Relaxed point defects in AlOZnN (P3m1)

Each is one defect in a periodic cell, named by the atoms that it adds and removes. Nearby atoms may have rearranged, and its site needn't be the most stable one. Unless it was free, the lattice is the bulk crystal's, which may come from another functional.

One N vacancy (Al16N15O16Zn16, charge -1), relaxed in r2SCAN:
63
Lattice="7.8385 -2.7153 5.1505 7.8385 -2.7153 -5.1505 1.5677 8.146 5.1505" pbc="T T T"
O 7.82 -0.891 -3.408
Zn 6.341 -1.817 -2.483
Zn 7.861 0.852 -2.488
Zn 9.382 -1.872 -2.404
N 14.1 -4.534 -0.523
N 6.302 -1.817 -0.505
N 12.508 -1.812 -0.501
N 4.712 0.892 -0.513
N 7.849 0.889 -0.511
N 10.956 0.888 -0.511
N 9.394 3.614 -0.541
Al 12.547 -3.624 0.017
Al 4.714 -0.913 0.005
Al 6.267 1.797 0.016
Al 9.402 1.816 0.012
Al 7.835 4.521 0.004
Al 7.891 -0.923 0.055
Al 10.929 -0.917 0.083
O 10.975 4.457 1.711
O 12.571 -3.641 1.823
O 4.692 -0.91 1.809
O 14.136 -0.911 1.817
O 3.135 1.815 1.763
O 6.242 1.81 1.821
O 9.393 1.837 1.819
O 12.551 1.833 1.812
O 4.689 4.508 1.818
O 7.819 4.513 1.812
O 7.761 -0.867 1.859
O 11.079 -0.847 1.883
Zn 9.42 -1.792 2.546
Zn 4.717 6.324 2.644
Zn 6.236 -1.825 2.667
Zn 12.588 -1.835 2.678
Zn 4.639 0.902 2.666
Zn 7.823 0.938 2.665
Zn 14.089 0.893 2.666
Zn 10.972 0.958 2.675
Zn 3.105 3.575 2.66
Zn 6.255 3.615 2.663
Zn 9.435 3.674 2.661
Zn 12.506 3.665 2.662
N 9.408 -1.812 4.548
N 7.83 0.923 4.626
N 10.965 0.918 4.636
N 14.1 0.899 4.637
N 6.263 3.616 4.635
N 9.408 3.64 4.638
N 12.541 3.635 4.64
N 4.723 6.318 4.606
Al 7.845 -0.907 5.103
Al 10.966 -0.911 5.119
Al 10.977 4.59 5.146
Al 3.141 7.238 5.082
Al 6.26 1.807 5.162
Al 9.403 1.821 5.159
Al 12.527 1.813 5.165
Al 4.696 4.521 5.156
Al 7.834 4.521 5.157
O 9.398 1.807 6.962
O 7.815 4.514 6.961
O 10.972 4.47 6.963
Zn 9.39 3.612 7.799

One Zn vacancy (Al16N16O16Zn15, charge -1, atomic moments summing to 0.7 μB), relaxed in r2SCAN:
63
Lattice="7.8385 -2.7153 5.1505 7.8385 -2.7153 -5.1505 1.5677 8.146 5.1505" pbc="T T T"
O 7.74 -0.852 -3.364
Zn 6.329 -1.811 -2.508
Zn 7.872 0.85 -2.507
N 14.11 -4.534 -0.532
N 6.264 -1.815 -0.53
N 12.553 -1.817 -0.523
N 4.707 0.902 -0.537
N 7.84 0.912 -0.53
N 10.975 0.916 -0.523
N 9.401 3.623 -0.531
N 9.411 -1.809 -0.309
Al 12.551 -3.628 0.003
Al 4.694 -0.902 -0.011
Al 7.785 -0.874 0.005
Al 11.035 -0.871 0.01
Al 3.129 1.805 0.033
Al 6.265 1.81 0
Al 9.406 1.82 0.003
Al 7.838 4.524 0.003
O 12.529 -3.623 1.808
O 4.72 -0.915 1.798
O 7.836 -0.908 1.807
O 10.989 -0.898 1.811
O 14.116 -0.888 1.807
O 6.278 1.795 1.807
O 9.399 1.799 1.808
O 12.561 1.806 1.807
O 3.235 1.866 1.785
O 10.971 4.413 1.787
O 4.694 4.538 1.808
O 7.815 4.511 1.811
Zn 4.64 0.901 2.648
Zn 3.101 3.566 2.648
Zn 6.246 3.605 2.648
Zn 9.436 3.669 2.643
Zn 12.511 3.675 2.644
Zn 6.265 -1.813 2.661
Zn 9.416 -1.805 2.661
Zn 12.566 -1.818 2.652
Zn 7.839 0.913 2.656
Zn 10.981 0.928 2.652
Zn 14.114 0.907 2.656
Zn 4.711 6.331 2.656
N 9.407 -1.811 4.616
N 7.843 0.903 4.614
N 10.975 0.908 4.613
N 14.108 0.903 4.627
N 6.269 3.618 4.622
N 9.4 3.615 4.621
N 12.549 3.616 4.621
N 4.704 6.339 4.614
Al 6.286 1.805 5.15
Al 9.406 1.799 5.14
Al 7.837 4.523 5.142
Al 7.848 -0.911 5.186
Al 12.54 1.803 5.151
Al 4.707 4.539 5.15
Al 10.975 4.461 5.156
Al 3.136 7.251 5.186
O 9.407 1.829 6.948
O 7.843 4.527 6.95
O 10.971 4.523 6.957
Zn 9.402 3.616 7.811

One Al vacancy (Al15N16O16Zn16, charge -3), loosely relaxed in r2SCAN:
63
Lattice="7.8385 -2.7153 5.1505 7.8385 -2.7153 -5.1505 1.5677 8.146 5.1505" pbc="T T T"
O 7.835 -0.909 -3.082
Zn 9.399 -1.808 -2.555
Zn 7.839 0.896 -2.555
Zn 6.275 -1.812 -2.547
N 13.891 -4.653 -0.601
N 6.25 -1.827 -0.531
N 9.426 -1.803 -0.533
N 12.533 -1.805 -0.514
N 4.754 0.891 -0.524
N 7.855 0.918 -0.534
N 10.973 0.901 -0.531
N 9.407 3.605 -0.514
Al 7.835 -0.907 -0.074
Al 12.549 -3.637 -0.01
Al 4.693 -0.916 -0.014
Al 10.972 -0.907 -0.003
Al 3.143 1.793 -0.011
Al 6.291 1.786 0.007
Al 9.407 1.805 -0.003
O 7.832 -0.912 1.747
O 12.497 -3.611 1.814
O 4.69 -0.901 1.79
O 10.976 -0.882 1.796
O 14.079 -0.875 1.816
O 3.186 1.819 1.815
O 6.272 1.788 1.808
O 9.429 1.796 1.796
O 12.535 1.804 1.832
O 4.722 4.535 1.822
O 7.827 4.477 1.814
O 10.986 4.482 1.816
Zn 3.139 3.621 2.645
Zn 6.315 -1.787 2.707
Zn 9.348 -1.765 2.724
Zn 12.524 -1.807 2.663
Zn 7.849 0.829 2.724
Zn 4.725 0.882 2.672
Zn 10.959 0.894 2.688
Zn 14.128 0.921 2.684
Zn 6.28 3.579 2.68
Zn 9.403 3.598 2.664
Zn 12.567 3.625 2.684
Zn 4.673 6.363 2.679
N 9.626 -1.927 4.562
N 10.995 0.918 4.648
N 14.096 0.858 4.646
N 7.847 1.149 4.56
N 6.233 3.643 4.641
N 12.495 3.626 4.645
N 9.426 3.669 4.628
N 4.705 6.292 4.64
Al 6.294 1.803 5.144
Al 9.393 1.823 5.139
Al 15.669 1.824 5.141
Al 7.827 4.516 5.136
Al 3.141 7.262 5.144
Al 12.561 1.818 5.159
Al 4.692 4.519 5.17
Al 10.968 4.555 5.157
O 7.837 4.508 6.941
O 9.441 1.848 6.964
O 10.958 4.536 6.958
Zn 9.401 3.65 7.823

One Al vacancy (Al15N16O16Zn16, charge -2, atomic moments summing to 0.7 μB), loosely relaxed in r2SCAN:
63
Lattice="7.8385 -2.7153 5.1505 7.8385 -2.7153 -5.1505 1.5677 8.146 5.1505" pbc="T T T"
O 7.839 -0.907 -3.138
Zn 6.29 -1.803 -2.542
Zn 9.384 -1.798 -2.532
Zn 7.841 0.877 -2.533
N 13.905 -4.647 -0.612
N 6.254 -1.822 -0.53
N 9.421 -1.807 -0.52
N 12.531 -1.811 -0.511
N 4.738 0.892 -0.525
N 7.849 0.913 -0.522
N 10.972 0.902 -0.525
N 9.402 3.607 -0.512
Al 7.834 -0.91 -0.059
Al 12.546 -3.636 -0.004
Al 4.697 -0.917 -0.012
Al 10.97 -0.907 0.002
Al 3.164 1.816 0.008
Al 6.286 1.789 0.007
Al 9.404 1.803 0.001
O 12.504 -3.615 1.814
O 4.691 -0.901 1.791
O 7.836 -0.909 1.766
O 10.976 -0.888 1.805
O 14.091 -0.884 1.82
O 3.173 1.815 1.821
O 6.267 1.79 1.812
O 9.425 1.8 1.804
O 12.541 1.808 1.826
O 4.714 4.53 1.821
O 7.827 4.485 1.814
O 10.985 4.496 1.821
Zn 6.303 -1.795 2.682
Zn 9.363 -1.779 2.684
Zn 12.534 -1.812 2.66
Zn 4.717 0.881 2.674
Zn 7.844 0.851 2.681
Zn 10.97 0.9 2.679
Zn 14.128 0.918 2.68
Zn 3.136 3.62 2.653
Zn 6.274 3.59 2.671
Zn 9.404 3.609 2.661
Zn 12.565 3.626 2.681
Zn 4.681 6.352 2.67
N 9.636 -1.927 4.544
N 7.853 1.161 4.541
N 10.995 0.917 4.644
N 14.097 0.863 4.644
N 6.246 3.63 4.635
N 12.501 3.627 4.644
N 9.416 3.655 4.626
N 4.7 6.307 4.634
Al 15.668 1.817 5.147
Al 7.828 4.523 5.138
Al 6.268 1.801 5.161
Al 9.424 1.83 5.157
Al 12.563 1.82 5.158
Al 4.693 4.519 5.166
Al 10.966 4.547 5.158
Al 3.126 7.239 5.162
O 7.838 4.51 6.941
O 9.431 1.838 6.97
O 10.957 4.531 6.963
Zn 9.394 3.642 7.823

One interstitial O atom (Al16N16O17Zn16, charge -1, atomic moments summing to 0.9 μB), loosely relaxed in r2SCAN:
65
Lattice="7.8385 -2.7153 5.1505 7.8385 -2.7153 -5.1505 1.5677 8.146 5.1505" pbc="T T T"
O 7.83 -0.666 -3.277
Zn 9.335 -1.856 -2.564
Zn 6.327 -1.866 -2.55
Zn 7.843 1.055 -2.439
N 14.069 -4.477 -0.581
N 6.27 -1.821 -0.557
N 9.403 -1.815 -0.567
N 9.416 3.535 -0.59
N 12.538 -1.81 -0.526
N 4.735 0.914 -0.53
N 7.838 0.907 -0.492
N 10.975 0.891 -0.527
Al 12.538 -3.607 0.017
Al 4.699 -0.907 -0.026
Al 7.834 -0.914 -0.035
Al 10.971 -0.912 -0.024
Al 6.287 1.827 0.026
Al 9.414 1.785 0.008
Al 7.931 4.571 0.118
O 9.407 5.393 0.96
O 12.56 -3.629 1.823
O 4.749 -0.922 1.784
O 7.865 -0.903 1.774
O 11.002 -0.894 1.78
O 14.097 -0.87 1.821
O 6.231 1.75 1.828
O 3.114 1.793 1.792
O 9.415 1.821 1.816
O 12.57 1.773 1.823
O 4.636 4.526 1.832
O 7.6 4.371 1.936
O 11.186 4.379 1.905
Zn 6.319 -1.807 2.631
Zn 9.438 -1.794 2.617
Zn 9.394 3.681 2.614
Zn 12.556 -1.811 2.654
Zn 4.66 0.861 2.656
Zn 7.84 0.901 2.662
Zn 10.984 0.911 2.654
Zn 14.143 0.919 2.707
Zn 6.103 3.522 2.731
Zn 12.694 3.534 2.719
Zn 3.08 3.601 2.654
Zn 4.694 6.343 2.68
N 9.493 -1.747 4.539
N 7.842 0.895 4.625
N 11.002 0.93 4.622
N 9.403 3.625 4.602
N 4.677 6.354 4.643
N 14.149 0.927 4.669
N 6.244 3.609 4.672
N 12.559 3.617 4.665
Al 11.012 -0.882 5.124
Al 9.409 1.81 5.124
Al 7.827 4.518 5.125
Al 10.976 4.523 5.118
Al 7.87 -0.958 5.198
Al 6.276 1.798 5.164
Al 12.568 1.814 5.18
Al 4.689 4.541 5.167
Al 3.063 7.314 5.223
O 9.415 1.846 6.932
O 7.847 4.529 6.94
O 10.991 4.544 6.927
Zn 9.434 3.649 7.779

One interstitial N atom (Al16N17O16Zn16, charge +1), loosely relaxed in r2SCAN:
65
Lattice="7.8385 -2.7153 5.1505 7.8385 -2.7153 -5.1505 1.5677 8.146 5.1505" pbc="T T T"
O 7.846 -0.922 -3.345
Zn 6.277 -1.802 -2.474
Zn 9.438 -1.768 -2.491
Zn 7.773 0.871 -2.447
N 14.146 -4.507 -0.558
N 6.25 -1.801 -0.509
N 12.541 -1.797 -0.525
N 9.454 -1.74 -0.518
N 4.705 0.931 -0.533
N 7.814 0.899 -0.499
N 10.936 0.94 -0.507
N 9.405 3.655 -0.511
Al 12.627 -3.595 0.003
Al 4.69 -0.861 -0.012
Al 7.839 -0.907 0.014
Al 11.013 -0.841 0.019
Al 6.265 1.815 0.014
Al 9.372 1.818 -0.022
O 7.725 4.584 1.745
O 11.098 4.61 1.725
O 12.566 -3.587 1.809
O 4.716 -0.879 1.793
O 7.855 -0.882 1.816
O 10.986 -0.859 1.823
O 14.116 -0.891 1.805
O 3.153 1.84 1.796
O 6.278 1.823 1.825
O 12.51 1.842 1.816
O 9.389 1.869 1.806
O 4.685 4.544 1.806
Zn 9.418 3.783 2.187
Zn 6.279 -1.766 2.638
Zn 9.419 -1.791 2.626
Zn 4.734 6.345 2.633
Zn 12.543 -1.786 2.656
Zn 4.705 0.917 2.656
Zn 7.851 0.935 2.675
Zn 14.055 0.894 2.664
Zn 10.94 0.952 2.681
Zn 3.178 3.61 2.697
Zn 6.236 3.625 2.655
Zn 12.577 3.64 2.653
N 9.793 4.093 4.085
N 9.429 -1.769 4.586
N 14.098 0.895 4.613
N 6.132 3.628 4.616
N 12.682 3.609 4.619
N 4.711 6.359 4.589
N 7.823 0.904 4.651
N 10.968 0.945 4.653
N 9.011 3.428 4.865
Al 7.852 -0.921 5.141
Al 10.995 -0.888 5.139
Al 15.637 1.841 5.084
Al 11.272 4.641 5.129
Al 3.172 7.292 5.075
Al 6.25 1.829 5.153
Al 12.562 1.818 5.156
Al 4.622 4.57 5.156
Al 7.563 4.598 5.205
Al 9.391 1.629 5.333
O 10.976 4.518 6.893
O 7.794 4.542 6.98
O 9.39 1.755 7.094
Zn 9.401 3.635 7.789

One interstitial N atom (Al16N17O16Zn16, charge +3), loosely relaxed in r2SCAN:
65
Lattice="7.8385 -2.7153 5.1505 7.8385 -2.7153 -5.1505 1.5677 8.146 5.1505" pbc="T T T"
O 7.814 -0.923 -3.242
Zn 6.201 -1.865 -2.421
Zn 9.398 -1.816 -2.405
Zn 7.845 0.945 -2.446
N 14.027 -4.548 -0.483
N 6.243 -1.828 -0.48
N 12.566 -1.816 -0.506
N 4.753 0.883 -0.495
N 7.834 0.879 -0.504
N 10.982 0.928 -0.507
N 9.352 3.566 -0.485
N 9.41 -1.81 -0.403
Al 12.455 -3.603 0.039
Al 7.776 -0.906 0.004
Al 11.038 -0.868 -0.03
Al 9.381 1.728 0.041
Al 6.333 1.811 0.036
Al 4.7 -0.924 0.057
Al 7.796 4.5 0.052
Al 3.528 2.032 0.169
O 12.521 -3.616 1.846
O 7.785 -0.885 1.838
O 14.128 -0.913 1.831
O 11.096 -0.836 1.786
O 3.107 1.792 1.846
O 6.265 1.806 1.836
O 9.401 1.791 1.847
O 12.547 1.826 1.832
O 4.698 4.518 1.833
O 7.825 4.517 1.844
O 4.694 -0.905 1.851
O 10.95 4.515 1.905
Zn 9.463 -1.782 1.98
Zn 6.249 -1.827 2.693
Zn 12.585 -1.812 2.682
Zn 4.738 0.874 2.697
Zn 7.821 0.911 2.705
Zn 10.994 0.941 2.68
Zn 14.102 0.897 2.687
Zn 6.255 3.609 2.686
Zn 9.326 3.587 2.727
Zn 12.582 3.602 2.703
Zn 3.127 3.662 2.697
Zn 4.703 6.312 2.703
N 9.828 -1.6 4.123
N 6.283 3.627 4.645
N 12.514 3.625 4.645
N 7.822 0.903 4.675
N 10.976 0.95 4.654
N 14.085 0.89 4.656
N 9.378 3.601 4.669
N 4.699 6.321 4.674
N 8.99 -2.032 4.779
Al 9.386 1.812 5.206
Al 6.256 1.859 5.178
Al 12.572 1.858 5.183
Al 4.738 4.488 5.179
Al 7.832 4.519 5.204
Al 10.941 4.467 5.154
Al 7.431 -0.721 5.37
Al 3.098 6.794 5.369
O 9.403 1.799 7.001
O 7.836 4.523 7.015
O 10.967 4.463 6.988
Zn 9.382 3.606 7.84

One interstitial N atom (Al16N17O16Zn16, charge -3), loosely relaxed in r2SCAN:
65
Lattice="7.8385 -2.7153 5.1505 7.8385 -2.7153 -5.1505 1.5677 8.146 5.1505" pbc="T T T"
N 7.845 -2.714 -3.892
O 7.855 -0.409 -3.26
Zn 6.449 -1.905 -2.612
Zn 9.236 -1.912 -2.616
N 14.058 -4.492 -0.597
N 6.28 -1.817 -0.599
N 9.408 -1.813 -0.597
N 9.414 3.556 -0.596
N 12.527 -1.817 -0.525
N 4.724 0.906 -0.538
N 7.832 0.935 -0.458
N 10.963 0.892 -0.525
Al 4.7 -0.926 -0.054
Al 7.84 -0.905 -0.068
Al 12.554 -3.626 0.015
Al 10.961 -0.915 -0.028
Al 6.268 1.833 0.039
Al 9.41 1.82 0.015
Al 7.977 4.602 0.199
O 4.819 -0.941 1.747
O 7.889 -0.898 1.745
O 12.581 -3.631 1.82
O 10.996 -0.895 1.774
O 14.06 -0.829 1.814
O 6.18 1.692 1.832
O 12.586 1.724 1.814
O 3.099 1.785 1.787
O 9.42 1.844 1.82
O 4.559 4.501 1.832
O 7.414 4.275 1.896
O 11.41 4.282 1.891
Zn 9.416 3.818 2.539
Zn 6.365 -1.804 2.641
Zn 9.435 -1.796 2.636
Zn 12.565 -1.823 2.646
Zn 10.978 0.928 2.647
Zn 4.602 0.804 2.652
Zn 7.839 0.914 2.654
Zn 14.178 0.941 2.71
Zn 3 3.579 2.651
Zn 4.713 6.327 2.654
Zn 15.691 -1.496 2.758
Zn 5.999 3.459 2.753
Zn 12.823 3.471 2.756
N 9.475 -1.774 4.547
N 7.834 0.879 4.609
N 10.988 0.916 4.614
N 9.408 3.627 4.552
N 4.681 6.34 4.609
N 14.138 0.918 4.656
N 6.235 3.596 4.674
N 12.567 3.595 4.691
Al 10.986 -0.902 5.119
Al 9.389 1.813 5.096
Al 7.833 4.519 5.078
Al 10.978 4.522 5.083
Al 6.281 1.781 5.166
Al 12.563 1.792 5.189
Al 4.687 4.544 5.166
Al 7.85 -1.05 5.335
Al 3.02 7.319 5.334
O 9.437 1.926 6.898
O 7.865 4.538 6.9
O 11.009 4.562 6.896
Zn 9.462 3.695 7.792

One interstitial N atom (Al16N17O16Zn16, charge -2, atomic moments summing to 0.8 μB), loosely relaxed in r2SCAN:
65
Lattice="7.8385 -2.7153 5.1505 7.8385 -2.7153 -5.1505 1.5677 8.146 5.1505" pbc="T T T"
N 7.952 -2.621 -3.773
O 7.622 -0.445 -3.367
Zn 6.397 -1.898 -2.57
Zn 9.289 -1.882 -2.563
N 14.09 -4.503 -0.567
N 6.284 -1.814 -0.572
N 9.417 -1.804 -0.58
N 9.417 3.594 -0.557
N 12.544 -1.815 -0.522
N 4.727 0.913 -0.541
N 7.845 0.934 -0.478
N 10.974 0.906 -0.528
Al 12.563 -3.622 0.018
Al 4.709 -0.913 -0.048
Al 7.84 -0.899 -0.046
Al 10.982 -0.902 -0.023
Al 6.275 1.835 0.026
Al 9.421 1.826 0.021
Al 7.952 4.59 0.163
O 12.56 -3.647 1.819
O 4.756 -0.934 1.767
O 7.866 -0.906 1.76
O 11.005 -0.898 1.776
O 14.072 -0.818 1.817
O 6.188 1.712 1.82
O 12.601 1.728 1.817
O 3.081 1.774 1.79
O 9.407 1.797 1.819
O 11.223 4.081 1.804
O 4.601 4.505 1.822
O 7.53 4.267 1.891
Zn 6.329 -1.804 2.648
Zn 9.439 -1.791 2.615
Zn 12.576 -1.83 2.636
Zn 7.832 0.914 2.642
Zn 10.989 0.925 2.644
Zn 9.391 3.728 2.593
Zn 4.709 6.33 2.649
Zn 15.678 -1.571 2.74
Zn 4.63 0.833 2.661
Zn 14.173 0.94 2.712
Zn 6.055 3.487 2.733
Zn 12.736 3.498 2.736
Zn 3.048 3.59 2.653
N 9.472 -1.77 4.536
N 7.849 0.907 4.589
N 10.995 0.92 4.618
N 9.411 3.632 4.591
N 4.701 6.35 4.598
N 14.146 0.927 4.66
N 6.248 3.609 4.662
N 12.568 3.612 4.672
Al 10.992 -0.897 5.112
Al 9.405 1.819 5.108
Al 7.835 4.523 5.109
Al 10.981 4.524 5.107
Al 7.861 -0.964 5.228
Al 6.29 1.797 5.168
Al 12.567 1.803 5.175
Al 4.699 4.55 5.169
Al 3.082 7.301 5.25
O 9.421 1.878 6.923
O 7.869 4.541 6.925
O 10.995 4.55 6.914
Zn 9.447 3.675 7.806

One interstitial Zn atom (Al16N16O16Zn17, charge +1, atomic moments summing to 0.8 μB), loosely relaxed in r2SCAN:
65
Lattice="7.8385 -2.7153 5.1505 7.8385 -2.7153 -5.1505 1.5677 8.146 5.1505" pbc="T T T"
O 7.767 -0.847 -3.371
Zn 9.297 -1.733 -2.678
Zn 6.279 -1.832 -2.469
Zn 7.823 0.941 -2.49
Zn 10.976 -2.7 -1.438
N 14.128 -4.525 -0.522
N 6.296 -1.811 -0.529
N 9.431 -1.809 -0.458
N 12.522 -1.809 -0.461
N 4.72 0.928 -0.512
N 7.849 0.914 -0.533
N 10.969 0.943 -0.518
N 9.394 3.627 -0.538
Al 4.728 -0.894 -0.034
Al 7.834 -0.884 0.004
Al 6.294 1.841 -0.031
Al 9.401 1.838 -0.001
Al 12.634 -3.661 0.124
Al 10.975 -0.783 0.125
O 4.785 -0.925 1.762
O 7.848 -0.887 1.808
O 14.108 -0.887 1.797
O 12.542 1.745 1.777
O 9.407 1.827 1.804
O 3.141 1.911 1.765
O 6.349 1.874 1.777
O 7.835 4.541 1.802
O 10.89 4.496 1.766
O 4.701 4.554 1.813
O 12.552 -3.613 1.889
O 10.972 -0.874 1.889
Zn 4.818 0.991 2.474
Zn 12.545 3.516 2.463
Zn 6.292 -1.808 2.66
Zn 9.384 -1.785 2.685
Zn 12.565 -1.778 2.68
Zn 7.866 0.918 2.652
Zn 14.121 0.907 2.658
Zn 10.949 0.951 2.683
Zn 9.377 3.625 2.677
Zn 3.123 3.656 2.665
Zn 6.275 3.67 2.653
Zn 4.687 6.344 2.686
N 9.412 -1.789 4.643
N 7.826 0.916 4.609
N 10.973 0.949 4.624
N 14.11 0.935 4.617
N 6.263 3.627 4.61
N 9.376 3.617 4.645
N 4.708 6.352 4.644
N 12.54 3.663 4.693
Al 7.839 -0.885 5.123
Al 10.986 -0.868 5.118
Al 6.282 1.831 5.146
Al 15.687 1.815 5.147
Al 4.709 4.537 5.12
Al 3.118 7.249 5.12
Al 9.39 1.809 5.155
Al 12.544 1.818 5.159
Al 7.819 4.534 5.154
Al 10.876 4.485 5.273
O 9.39 1.817 6.958
O 7.826 4.535 6.957
O 10.942 4.531 7.039
Zn 9.355 3.607 7.82

One interstitial Al atom (Al17N16O16Zn16, charge +3), loosely relaxed in r2SCAN:
65
Lattice="7.8385 -2.7153 5.1505 7.8385 -2.7153 -5.1505 1.5677 8.146 5.1505" pbc="T T T"
O 7.587 -0.76 -3.417
Zn 8.958 -1.564 -2.533
Zn 6.134 -1.76 -2.421
Al 10.979 -2.685 -1.98
N 9.482 -1.858 -0.659
N 12.429 -1.859 -0.679
N 14.095 -4.506 -0.56
N 7.879 0.915 -0.552
N 10.967 0.91 -0.562
N 6.254 -1.784 -0.451
N 9.447 3.659 -0.466
N 4.726 0.936 -0.445
Al 6.328 1.863 -0.063
Al 12.578 -3.643 0.038
Al 7.84 -0.88 0.002
Al 10.958 -0.833 0.036
Al 9.438 1.842 -0.002
Al 4.686 -0.867 0.092
Al 3.144 1.802 0.095
O 12.529 1.55 1.735
O 6.528 1.977 1.723
O 12.453 -3.606 1.813
O 10.93 -0.964 1.81
O 7.866 -0.898 1.802
O 14.022 -0.935 1.757
O 9.524 1.858 1.813
O 4.704 4.573 1.801
O 7.919 4.629 1.815
O 4.531 -0.781 1.985
O 3.143 1.618 1.988
O 11.166 4.656 1.992
Zn 6.279 -1.803 2.641
Zn 15.624 -1.7 2.643
Zn 14.168 0.835 2.645
Zn 7.993 0.926 2.633
Zn 5.161 1.156 2.605
Zn 12.526 3.145 2.614
Zn 3.13 3.637 2.638
Zn 6.342 3.766 2.635
Zn 9.387 -1.838 2.738
Zn 12.507 -1.815 2.72
Zn 10.937 0.789 2.726
Zn 9.414 3.645 2.674
Zn 4.656 6.355 2.744
N 12.525 3.735 4.491
N 7.814 0.928 4.579
N 14.126 0.966 4.6
N 6.266 3.617 4.582
N 9.387 3.624 4.635
N 9.401 -1.781 4.718
N 10.972 0.902 4.696
N 4.711 6.341 4.723
Al 7.796 -0.867 5.092
Al 6.255 1.821 5.114
Al 15.71 1.849 5.15
Al 4.699 4.494 5.092
Al 9.378 1.817 5.161
Al 12.547 1.822 5.152
Al 7.821 4.523 5.16
Al 10.906 4.502 5.201
Al 3.164 7.276 5.242
O 9.396 1.818 6.97
O 7.828 4.54 6.97
O 10.964 4.534 6.979
Zn 9.404 3.635 7.857

O in place of one Zn atom (Al16N16O17Zn15, charge +2), loosely relaxed in r2SCAN:
64
Lattice="7.8385 -2.7153 5.1505 7.8385 -2.7153 -5.1505 1.5677 8.146 5.1505" pbc="T T T"
O 7.728 -0.836 -3.342
Zn 6.281 -1.823 -2.514
Zn 7.852 0.909 -2.511
O 9.405 -1.803 -2.138
N 9.392 -1.797 -0.941
N 14.114 -4.531 -0.516
N 6.244 -1.826 -0.539
N 12.563 -1.827 -0.535
N 4.707 0.903 -0.52
N 7.839 0.931 -0.538
N 10.97 0.932 -0.535
N 9.405 3.627 -0.515
Al 12.563 -3.632 0.02
Al 4.661 -0.896 0.007
Al 3.131 1.808 0.023
Al 6.244 1.845 0.007
Al 9.406 1.834 0.019
Al 7.844 4.528 0.013
Al 7.58 -0.76 0.073
Al 11.237 -0.754 0.081
O 12.527 -3.616 1.817
O 4.73 -0.917 1.81
O 7.87 -0.933 1.785
O 10.949 -0.92 1.793
O 14.096 -0.896 1.807
O 6.29 1.793 1.809
O 9.402 1.795 1.816
O 12.542 1.795 1.808
O 3.257 1.881 1.806
O 10.977 4.398 1.809
O 7.823 4.517 1.819
O 4.698 4.552 1.81
Zn 4.696 0.894 2.642
Zn 14.114 0.908 2.65
Zn 3.124 3.621 2.641
Zn 9.401 3.636 2.636
Zn 12.549 3.631 2.639
Zn 6.268 -1.836 2.683
Zn 9.413 -1.806 2.708
Zn 12.565 -1.825 2.673
Zn 7.848 0.911 2.664
Zn 10.971 0.933 2.673
Zn 6.256 3.612 2.652
Zn 4.716 6.341 2.667
N 7.842 0.888 4.62
N 10.975 0.909 4.63
N 14.122 0.913 4.618
N 6.261 3.614 4.622
N 9.378 3.604 4.611
N 12.565 3.609 4.613
N 4.69 6.345 4.622
N 9.411 -1.807 4.65
Al 7.846 -0.921 5.174
Al 6.312 1.81 5.155
Al 9.394 1.768 5.157
Al 12.558 1.771 5.158
Al 10.97 4.22 5.228
Al 7.82 4.515 5.16
Al 4.725 4.56 5.156
Al 3.126 7.256 5.175
O 10.967 4.565 6.937
O 9.41 1.839 6.96
O 7.842 4.528 6.956
Zn 9.382 3.631 7.834

O in place of one Zn atom (Al16N16O17Zn15, charge +1, atomic moments summing to 0.7 μB), loosely relaxed in r2SCAN:
64
Lattice="7.8385 -2.7153 5.1505 7.8385 -2.7153 -5.1505 1.5677 8.146 5.1505" pbc="T T T"
O 7.697 -0.819 -3.375
Zn 6.294 -1.808 -2.513
Zn 7.856 0.887 -2.509
O 9.377 -1.871 -1.842
N 9.41 -1.774 -0.602
N 14.103 -4.533 -0.538
N 6.259 -1.816 -0.536
N 12.555 -1.813 -0.535
N 4.717 0.902 -0.543
N 7.843 0.923 -0.533
N 10.976 0.93 -0.535
N 9.396 3.625 -0.537
Al 12.556 -3.621 0.007
Al 4.682 -0.898 -0.011
Al 11.147 -0.798 0.046
Al 3.149 1.812 0.027
Al 6.258 1.832 -0.001
Al 9.41 1.828 0.009
Al 7.834 4.527 0.004
Al 7.659 -0.801 0.053
O 12.528 -3.61 1.806
O 4.723 -0.913 1.798
O 7.867 -0.925 1.795
O 10.952 -0.914 1.793
O 14.107 -0.883 1.799
O 6.293 1.794 1.804
O 9.405 1.799 1.809
O 12.556 1.8 1.801
O 3.286 1.893 1.774
O 10.978 4.329 1.762
O 7.82 4.52 1.812
O 4.696 4.556 1.802
Zn 4.67 0.902 2.638
Zn 3.112 3.589 2.637
Zn 6.244 3.607 2.642
Zn 9.402 3.643 2.637
Zn 12.548 3.638 2.643
Zn 4.724 6.341 2.649
Zn 6.264 -1.825 2.662
Zn 9.416 -1.801 2.704
Zn 12.565 -1.81 2.652
Zn 7.849 0.916 2.653
Zn 10.982 0.927 2.656
Zn 14.118 0.909 2.651
N 9.413 -1.803 4.644
N 7.845 0.898 4.605
N 10.974 0.912 4.609
N 14.113 0.91 4.62
N 6.264 3.618 4.611
N 9.39 3.613 4.613
N 12.555 3.617 4.617
N 4.704 6.345 4.601
Al 6.296 1.804 5.146
Al 9.398 1.783 5.139
Al 12.55 1.785 5.147
Al 7.824 4.52 5.145
Al 4.713 4.551 5.147
Al 3.129 7.246 5.148
Al 7.832 -0.916 5.168
Al 10.97 4.291 5.217
O 9.408 1.834 6.948
O 7.841 4.531 6.945
O 10.966 4.558 6.951
Zn 9.377 3.621 7.814
